Relaxed structures from a DFT study of the reaction O-Ta(NMe2)4* + H2O → O-Ta(NMe2)3(OH)* + HNMe2 (co-reactant's ligand exchange; following O-H* + Ta(NMe2)5 → O-Ta(NMe2)4* + HNMe2; the grafted Ta is bonded to one O of the surface) on α-cristobalite SiO2(101) with 4.9 single silanols per nm²

They can include metastable forms and reference structures, such as a clean host or a free molecule. Learned potentials proposed many of the starting structures, and made any amorphous part.

A slab (C6H34N3O65Si32Ta), relaxed in r2SCAN+rVV10 with the first 40 atoms held:
141
Lattice="12.8567 0 0 -2.0524 12.6918 0 0 0 27.5" pbc="T T F"
H 7.08 2.814 6
H 3.353 5.987 6
H -0.375 9.16 6
H 8.755 12.333 6
H 1.73 0.184 6.474
H 10.859 3.357 6.474
H 7.132 6.53 6.474
H 3.405 9.703 6.474
O 5.86 1.102 7.332
O 2.133 4.275 7.332
O 11.262 7.448 7.332
O 7.535 10.621 7.332
Si 6.589 2.542 7.355
Si 2.862 5.715 7.355
Si -0.866 8.888 7.355
Si 8.264 12.061 7.355
Si 2.254 0.294 7.843
O 9.266 0.518 7.774
Si 11.383 3.467 7.843
O 5.539 3.691 7.774
Si 7.656 6.64 7.843
O 1.812 6.864 7.774
Si 3.929 9.813 7.843
O 10.942 10.037 7.774
O 0 2.816 7.898
O 9.129 5.989 7.898
O 5.402 9.162 7.898
O 1.675 12.335 7.898
Si 5.232 0.017 8.345
O 2.383 1.84 8.29
Si 1.505 3.19 8.345
O 11.512 5.013 8.29
Si 10.634 6.363 8.345
O 7.785 8.186 8.29
Si 6.907 9.536 8.345
O 4.058 11.358 8.29
O 7.806 2.577 8.414
O 4.078 5.75 8.414
O 0.351 8.923 8.414
O 9.48 12.096 8.414
Si 5.378 4.889 8.849
Si 10.776 11.238 8.849
Si 9.108 1.72 8.852
O 10.408 2.678 8.863
O 6.678 5.849 8.863
Si 1.652 8.065 8.858
O 2.953 9.023 8.863
O -0.774 12.189 8.867
O 5.204 0.657 9.825
O 1.541 3.845 9.816
O 10.671 7.012 9.82
O 6.91 10.182 9.825
O 5.208 4.272 10.333
O 10.535 10.662 10.337
O 8.948 1.147 10.356
O 1.49 7.501 10.365
O 0.148 2.152 11.243
O 9.216 5.352 11.227
Si 4.615 0.457 11.312
Si 0.887 3.591 11.262
Si 10.006 6.765 11.262
O 5.478 8.557 11.294
Si 6.275 9.964 11.29
O 1.84 11.708 11.406
O -0.158 4.779 11.592
O 8.989 7.969 11.604
O 3.59 1.647 11.686
O 5.275 11.177 11.655
Si 11.093 10.843 11.845
Si 9.467 1.371 11.876
Si 5.708 4.517 11.853
Si 1.966 7.694 11.905
O -0.29 10.206 11.946
O 10.937 0.758 12.118
O 7.176 3.899 12.12
O 5.84 6.094 12.146
O 9.581 2.941 12.237
O 3.439 7.081 12.16
O -1.614 12.402 12.24
O 5.873 0.581 12.33
O 2.072 9.249 12.322
Si 12.49 1.1 12.37
O 2.043 3.652 12.389
Si 8.718 4.299 12.359
O 11.167 6.775 12.391
Si 4.994 7.448 12.377
O 7.471 9.982 12.382
Si 1.202 10.611 12.423
Si -0.371 5.905 12.739
Si 8.775 9.102 12.743
Si 3.362 2.811 12.801
O 4.661 3.78 12.84
O 0.909 6.887 12.836
O 10.07 10.067 12.838
Si 5.082 12.335 12.767
O 8.439 0.6 12.854
O -0.13 1.762 13.842
O 8.937 4.977 13.828
O 5.264 7.995 13.883
O 1.132 11.193 13.922
H 6.194 8.088 14.133
H 5.676 1.291 14.185
H 0.775 1.709 14.183
H 9.847 4.945 14.156
O -0.724 5.182 14.159
O 8.412 8.385 14.165
O 4.719 11.747 14.211
O 3.022 2.205 14.261
H -0.319 4.325 14.326
H 8.779 7.506 14.314
H 1.857 11.106 14.573
H 3.766 1.78 14.739
O 5.41 1.188 15.109
H 4.007 9.381 15.21
H 2.325 8.902 15.4
H 7.481 11.238 15.454
H 6.12 10.121 15.572
C 3.161 9.413 15.894
Ta 4.097 12.281 16.007
C 6.727 10.827 16.138
N 2.789 10.79 16.215
H 0.75 10.366 16.501
N 5.909 11.886 16.721
H 3.413 8.848 16.799
H 5.193 2.554 16.884
H 7.248 10.274 16.928
H 9.605 0.487 16.999
C 1.581 10.842 17.032
H 1.306 11.874 17.244
C 8.771 0.054 17.567
N 5.634 0.651 17.621
C 5.24 2.027 17.832
H 8.175 0.87 17.971
H 1.726 10.31 17.981
H 4.258 2.08 18.32
H 7.151 12.176 18.4
H 5.955 2.54 18.491
H 3.973 11.595 18.748
C 3.662 12.631 18.891
H 2.687 12.631 19.395
H 6.437 0.416 19.566

A slab (C6H34N3O65Si32Ta), relaxed in r2SCAN+rVV10 with the first 40 atoms held:
141
Lattice="12.8567 0 0 -2.0524 12.6918 0 0 0 27.5" pbc="T T F"
H 7.08 2.814 6
H 3.353 5.987 6
H -0.375 9.16 6
H 8.755 12.333 6
H 1.73 0.184 6.474
H 10.859 3.357 6.474
H 7.132 6.53 6.474
H 3.405 9.703 6.474
O 5.86 1.102 7.332
O 2.133 4.275 7.332
O 11.262 7.448 7.332
O 7.535 10.621 7.332
Si 6.589 2.542 7.355
Si 2.862 5.715 7.355
Si -0.866 8.888 7.355
Si 8.264 12.061 7.355
Si 2.254 0.294 7.843
O 9.266 0.518 7.774
Si 11.383 3.467 7.843
O 5.539 3.691 7.774
Si 7.656 6.64 7.843
O 1.812 6.864 7.774
Si 3.929 9.813 7.843
O 10.942 10.037 7.774
O 0 2.816 7.898
O 9.129 5.989 7.898
O 5.402 9.162 7.898
O 1.675 12.335 7.898
Si 5.232 0.017 8.345
O 2.383 1.84 8.29
Si 1.505 3.19 8.345
O 11.512 5.013 8.29
Si 10.634 6.363 8.345
O 7.785 8.186 8.29
Si 6.907 9.536 8.345
O 4.058 11.358 8.29
O 7.806 2.577 8.414
O 4.078 5.75 8.414
O 0.351 8.923 8.414
O 9.48 12.096 8.414
Si 10.775 11.239 8.848
Si 9.108 1.72 8.851
O 10.408 2.677 8.863
Si 5.378 4.889 8.851
O 6.678 5.848 8.864
Si 1.652 8.066 8.86
O 2.953 9.023 8.863
O -0.773 12.187 8.867
O 5.236 0.657 9.822
O 1.544 3.829 9.826
O 10.67 7.009 9.821
O 6.901 10.179 9.828
O 8.941 1.142 10.349
O 5.202 4.274 10.335
O 10.519 10.676 10.339
O 1.484 7.514 10.372
O 0.149 2.119 11.238
O 9.219 5.333 11.218
Si 4.629 0.433 11.293
Si 0.891 3.558 11.27
Si 10.006 6.747 11.261
O 5.493 8.531 11.296
Si 6.276 9.947 11.298
O 1.824 11.693 11.351
O -0.152 4.744 11.61
O 8.988 7.947 11.611
O 3.59 1.618 11.65
O 5.27 11.148 11.684
Si 11.081 10.831 11.846
Si 9.455 1.358 11.871
Si 5.701 4.502 11.859
Si 1.954 7.692 11.917
O -0.301 10.191 11.921
O 10.925 0.732 12.101
O 7.173 3.888 12.113
O 9.58 2.927 12.237
O 5.819 6.074 12.177
O 3.431 7.09 12.158
O 5.851 0.53 12.35
O -1.618 12.384 12.28
Si 12.471 1.082 12.37
O 2.038 3.589 12.409
Si 8.716 4.285 12.354
O 11.169 6.751 12.386
Si 4.988 7.442 12.391
O 2.036 9.243 12.363
O 7.479 9.968 12.38
Si 1.191 10.615 12.387
Si -0.373 5.88 12.745
Si 8.774 9.08 12.749
O 8.425 0.595 12.844
Si 3.373 2.758 12.79
O 4.659 3.741 12.837
O 0.907 6.862 12.836
O 10.072 10.043 12.84
Si 5.08 12.307 12.8
O -0.178 1.763 13.839
O 8.931 4.97 13.819
O 5.244 7.998 13.892
O 1.223 11.206 13.897
H 1.05 12.143 14.032
H 5.668 1.232 14.194
H 0.719 1.73 14.198
O 3.074 2.07 14.228
H 9.838 4.935 14.156
O -0.735 5.168 14.168
H 6.169 8.099 14.155
O 8.412 8.368 14.171
H -0.347 4.302 14.335
H 8.765 7.484 14.32
O 4.759 11.755 14.259
H 3.868 1.778 14.747
O 5.409 1.182 15.124
H 2.55 9.173 15.386
H 7.653 11.369 15.382
H 4.279 9.446 15.512
H 6.315 10.246 15.629
C 3.346 9.499 16.067
C 6.931 10.996 16.123
Ta 4.239 12.356 16.08
H 0.99 10.642 16.528
N 3.08 10.847 16.542
H 9.787 0.751 16.725
N 6.123 12.081 16.662
H 5.357 2.68 16.815
H 3.398 8.793 16.906
H 7.494 10.501 16.925
C 1.794 10.942 17.21
C 9.007 0.338 17.38
H 1.607 11.963 17.543
N 5.852 0.828 17.648
H 8.409 1.166 17.758
C 5.463 2.214 17.79
H 1.763 10.278 18.083
H 7.461 12.545 18.225
H 4.51 2.298 18.331
H 6.21 2.773 18.371
H 4.273 11.856 18.865
C 6.021 0.208 18.957
H 5.083 0.244 19.525
H 6.786 0.733 19.545

A slab (C6H34N3O65Si32Ta), relaxed in r2SCAN+rVV10 with the first 40 atoms held:
141
Lattice="12.8567 0 0 -2.0524 12.6918 0 0 0 27.5" pbc="T T F"
H 7.08 2.814 6
H 3.353 5.987 6
H -0.375 9.16 6
H 8.755 12.333 6
H 1.73 0.184 6.474
H 10.859 3.357 6.474
H 7.132 6.53 6.474
H 3.405 9.703 6.474
O 5.86 1.102 7.332
O 2.133 4.275 7.332
O 11.262 7.448 7.332
O 7.535 10.621 7.332
Si 6.589 2.542 7.355
Si 2.862 5.715 7.355
Si -0.866 8.888 7.355
Si 8.264 12.061 7.355
Si 2.254 0.294 7.843
O 9.266 0.518 7.774
Si 11.383 3.467 7.843
O 5.539 3.691 7.774
Si 7.656 6.64 7.843
O 1.812 6.864 7.774
Si 3.929 9.813 7.843
O 10.942 10.037 7.774
O 0 2.816 7.898
O 9.129 5.989 7.898
O 5.402 9.162 7.898
O 1.675 12.335 7.898
Si 5.232 0.017 8.345
O 2.383 1.84 8.29
Si 1.505 3.19 8.345
O 11.512 5.013 8.29
Si 10.634 6.363 8.345
O 7.785 8.186 8.29
Si 6.907 9.536 8.345
O 4.058 11.358 8.29
O 7.806 2.577 8.414
O 4.078 5.75 8.414
O 0.351 8.923 8.414
O 9.48 12.096 8.414
Si 9.11 1.722 8.849
Si 10.773 11.237 8.849
O 10.409 2.679 8.863
Si 5.378 4.891 8.855
O 6.679 5.848 8.863
Si 1.649 8.065 8.857
O 2.953 9.02 8.864
O -0.773 12.185 8.867
O 5.223 0.629 9.842
O 1.547 3.853 9.812
O 10.678 7.017 9.816
O 6.924 10.161 9.833
O 10.505 10.665 10.332
O 8.955 1.155 10.353
O 5.203 4.302 10.352
O 1.458 7.498 10.36
O 0.194 2.122 11.223
O 9.202 5.353 11.197
Si 10.003 6.759 11.249
Si 4.635 0.414 11.326
Si 0.904 3.577 11.257
O 5.476 8.549 11.318
Si 6.289 9.948 11.298
O 1.836 11.68 11.428
O -0.166 4.739 11.6
O 8.987 7.962 11.592
O 5.313 11.188 11.636
O 3.621 1.613 11.707
Si 11.078 10.824 11.836
Si 9.484 1.393 11.867
Si 5.694 4.53 11.881
Si 1.933 7.677 11.9
O -0.317 10.156 11.892
O 10.954 0.781 12.109
O 7.169 3.919 12.129
O 3.409 7.061 12.115
O 9.584 2.963 12.23
O 5.809 6.101 12.225
O -1.614 12.379 12.244
Si 8.713 4.316 12.347
O 2.031 9.225 12.341
O 5.866 0.5 12.388
Si 12.513 1.092 12.361
O 2.068 3.647 12.374
O 11.157 6.746 12.383
Si 4.945 7.457 12.396
O 7.469 9.953 12.406
Si 1.151 10.585 12.422
Si -0.386 5.871 12.738
O 8.457 0.629 12.845
Si 3.367 2.786 12.805
O 0.893 6.853 12.835
Si 8.781 9.074 12.753
O 10.063 10.056 12.841
Si 5.139 12.319 12.779
O 4.662 3.759 12.861
O -0.102 1.774 13.822
O 8.944 5.015 13.807
O 5.091 8.041 13.905
O 1.009 11.13 13.924
H 0.814 1.762 14.142
H 9.859 4.99 14.126
H 5.16 0.535 14.151
O 2.968 2.165 14.248
O -0.749 5.148 14.156
H 8.701 7.398 14.231
H 5.975 8.299 14.191
O 8.464 8.331 14.169
O 4.916 11.677 14.224
H -0.387 4.266 14.298
H 1.625 11.796 14.318
H 3.531 1.463 14.645
O 4.742 0.21 14.963
H 3.319 9.217 15.14
H 7.033 11.756 15.443
H 1.591 9.204 15.526
H 7.469 10.071 15.774
C 2.593 9.284 15.957
Ta 4.09 11.751 16.001
C 7.018 10.974 16.202
H 4.923 1.868 16.468
H 2.772 8.43 16.621
N 2.743 10.536 16.691
N 5.661 10.711 16.661
H 6.439 2.654 16.948
H 7.654 11.292 17.039
C 5.719 1.866 17.203
H 6.101 8.726 17.217
N 6.382 0.563 17.267
H 0.752 10.704 17.332
C 5.666 9.641 17.641
C 1.767 10.706 17.747
H 4.656 9.425 17.984
H 8.138 1.387 18.11
H 5.298 2.112 18.185
C 7.391 0.611 18.321
H 1.932 11.648 18.269
H 5.845 12.348 18.422
H 1.836 9.885 18.472
H 6.278 9.911 18.514
H 6.92 0.865 19.279

A slab (C6H34N3O65Si32Ta), relaxed in r2SCAN+rVV10 with the first 40 atoms held:
141
Lattice="12.8567 0 0 -2.0524 12.6918 0 0 0 27.5" pbc="T T F"
H 7.08 2.814 6
H 3.353 5.987 6
H -0.375 9.16 6
H 8.755 12.333 6
H 1.73 0.184 6.474
H 10.859 3.357 6.474
H 7.132 6.53 6.474
H 3.405 9.703 6.474
O 5.86 1.102 7.332
O 2.133 4.275 7.332
O 11.262 7.448 7.332
O 7.535 10.621 7.332
Si 6.589 2.542 7.355
Si 2.862 5.715 7.355
Si -0.866 8.888 7.355
Si 8.264 12.061 7.355
Si 2.254 0.294 7.843
O 9.266 0.518 7.774
Si 11.383 3.467 7.843
O 5.539 3.691 7.774
Si 7.656 6.64 7.843
O 1.812 6.864 7.774
Si 3.929 9.813 7.843
O 10.942 10.037 7.774
O 0 2.816 7.898
O 9.129 5.989 7.898
O 5.402 9.162 7.898
O 1.675 12.335 7.898
Si 5.232 0.017 8.345
O 2.383 1.84 8.29
Si 1.505 3.19 8.345
O 11.512 5.013 8.29
Si 10.634 6.363 8.345
O 7.785 8.186 8.29
Si 6.907 9.536 8.345
O 4.058 11.358 8.29
O 7.806 2.577 8.414
O 4.078 5.75 8.414
O 0.351 8.923 8.414
O 9.48 12.096 8.414
Si 9.107 1.72 8.849
Si 5.377 4.887 8.85
O 10.407 2.678 8.863
O 6.676 5.848 8.865
Si 1.653 8.068 8.863
O 2.957 9.019 8.862
Si 10.776 11.238 8.85
O -0.775 12.189 8.866
O 5.275 0.66 9.816
O 1.534 3.833 9.823
O 10.669 7.003 9.823
O 6.874 10.182 9.831
O 8.938 1.144 10.346
O 5.189 4.255 10.326
O 10.533 10.668 10.342
O 1.486 7.543 10.387
O 0.099 2.152 11.238
O 9.174 5.357 11.22
O 1.784 11.66 11.212
Si 4.603 0.395 11.252
Si 0.874 3.575 11.267
Si 9.986 6.757 11.257
O 5.482 8.536 11.311
Si 6.254 9.964 11.307
O 3.555 1.593 11.55
O -0.145 4.78 11.608
O 8.981 7.974 11.587
O 5.248 11.149 11.731
Si 9.419 1.378 11.875
Si 5.662 4.47 11.858
Si 1.928 7.74 11.939
Si 11.063 10.852 11.86
O -0.321 10.222 11.997
O 10.883 0.756 12.14
O 7.142 3.887 12.127
O 9.555 2.951 12.226
O 5.761 6.048 12.165
O 3.401 7.131 12.208
O -1.662 12.413 12.259
O 5.755 0.461 12.377
Si 12.434 1.111 12.373
O 2.036 3.587 12.394
Si 8.683 4.301 12.354
O 11.137 6.752 12.395
Si 4.971 7.432 12.38
O 2.018 9.29 12.389
O 7.463 9.977 12.382
Si 1.187 10.679 12.366
Si 3.348 2.691 12.721
Si -0.388 5.903 12.75
Si 8.759 9.091 12.738
O 8.355 0.642 12.828
O 4.621 3.689 12.822
O 0.87 6.913 12.848
O 10.049 10.06 12.847
Si 5.029 12.332 12.831
O 1.264 11.552 13.723
O -0.179 1.791 13.838
O 8.898 4.984 13.822
O 5.29 7.954 13.895
H 3.229 0.958 14.098
O 3.029 1.909 14.115
H 6.222 8.096 14.121
O 8.383 8.346 14.144
H 0.737 1.766 14.151
H 9.805 4.947 14.157
O -0.733 5.174 14.167
H -0.379 4.288 14.302
H 8.744 7.463 14.281
O 4.801 11.797 14.317
H 6.61 1.571 14.578
H 1.514 11.256 14.652
H 4.243 8.922 14.833
O 3.733 9.552 15.374
C 6.35 1.831 15.599
H 5.502 2.527 15.563
H 7.199 2.373 16.041
Ta 3.89 11.354 15.978
H 0.021 12.267 16.218
H 0.201 9.96 16.277
N 1.866 11.258 16.333
H 3.489 0.632 16.365
N 6.025 0.655 16.382
H 1.776 9.151 16.392
C 1.201 10.01 16.726
C 1.005 12.382 16.693
N 5.004 10.872 17.535
H 6.147 12.635 17.59
C 5.7 1.071 17.742
H 4.857 1.775 17.753
H 4.147 8.96 17.754
H 1.072 9.96 17.814
H 0.838 12.43 17.777
H 5.899 9.017 18.001
H 7.037 11.157 17.986
C 6.077 11.676 18.097
H 6.554 1.583 18.204
C 4.958 9.558 18.162
H 5.437 0.217 18.369
H 4.811 9.659 19.244
H 5.917 11.85 19.169
